Computed properties of Cu4MnSi2S7 (C2)

The starting structure is a guess, made by putting other elements into another crystal's structure, and relaxing or resizing it with learned potentials.

We optimised the atoms and lattice with plane-wave HSE06 in our DFT code, keeping the symmetry. We then ran G0W0@r2SCAN (VASP) on the result.

Computing times, on virtual CPUs of a shared AMD EPYC server
Method | k-points | One run
HSE06 (our DFT code) | 6×6×3 | 2.1 min on 8 CPUs
HSE06 (VASP) | 3×3×2 | not given
r2SCAN (our DFT code) | 6×6×3 | 2.9 min on 2 CPUs
TASK (VASP) | 6×6×3 | not given
PBE0-1/3 (our DFT code) | 3×3×2 | 2.4 min on 2 CPUs
G0W0@r2SCAN (VASP) | 3×3×2 | not given
evGW@r2SCAN (VASP) | 2×2×1 | not given
PBEsol+DMFT (w2dynamics) | 8×8×4 | not given
One run is the wall time to compute the 14-atom cell from scratch, at fixed geometry with those k-points, plus any analysis of its bands, orbitals and charges, which differs between methods. Semilocal runs correct the energies, forces and stresses of HSE06 (VASP) for a coarse k-mesh, and a single run's time leaves them out. DMFT's k-points and times are for primitive cells, which can have fewer atoms, and one run covers its bands and all the iterations of its loop.

The G0W0@r2SCAN k-mesh misses a band edge, which was reached by a step of 0.24 eV along the r2SCAN bands. The formation energy's elemental references include antiferromagnetic fcc Mn and the S8 molecule. Bulk Cu4MnSi2S7 was computed with parallel spins. At its relaxed geometry under PBEsol, the lower of two antiparallel starts ends within 15 meV per magnetic atom, so the true order is left open.

The crystal is monoclinic (C2). Its primitive cell in fractional coordinates:
a, b, c = 6.396, 6.396, 8.345 Å; α, β, γ = 98.77°, 98.77°, 49.86°
Si 0.5561 0.5974 0.7101
Si 0.4026 0.4439 0.2899
S 0.7161 0.2839 0.5
S 0.3286 0.7973 0.2272
S 0.2027 0.6714 0.7728
S 0.8685 0.4231 0.9043
S 0.5769 0.1315 0.0957
S 0.4787 0.9495 0.6484
S 0.0505 0.5213 0.3516
Mn 0.985 0.015 0
Cu 0.1439 0.1378 0.4374
Cu 0.8622 0.8561 0.5626
Cu 0.7103 0.7081 0.1424
Cu 0.2919 0.2897 0.8576

Property | Method and value
Band gap (eV) | HSE06 gives 2.56, G0W0@r2SCAN gives 2.12
Formation energy (eV/atom) | HSE06 gives −0.691
Spin moment per atom (μB) | HSE06 gives 0.36
Volume per atom (Å³) | HSE06 gives 18.37

In HSE06 the valence edge is mainly Cu d and S p. evGW@r2SCAN tends to overestimate gaps. The self-consistent evGW@r2SCAN in the program VASP gives a band gap of 2.59 eV. PBEsol in our DFT code disagrees on the band gap, giving 0.59 eV. LDA in the program GPAW disagrees on the band gap, giving 0.66 eV. mBJ in the program VASP has no result, as it failed a test of convergence. Dynamical mean-field theory (PBEsol+DMFT in w2dynamics; U = 6 eV and J = 0.76 eV on Mn d; a static U of 3 eV on S p) describes the paramagnet at 600 K. Such results depend on U and J, and a gap is typically 0.6 eV off. The paramagnet is an insulator, whose states are 2% Mn d just below the gap and 5% just above. It has a gap of about 1.9 eV and unscreened d moments of up to 4.8 μB.

At 0 K, the machine-learned potential MACE-MPA-0 finds no imaginary vibration in a supercell of 56 atoms.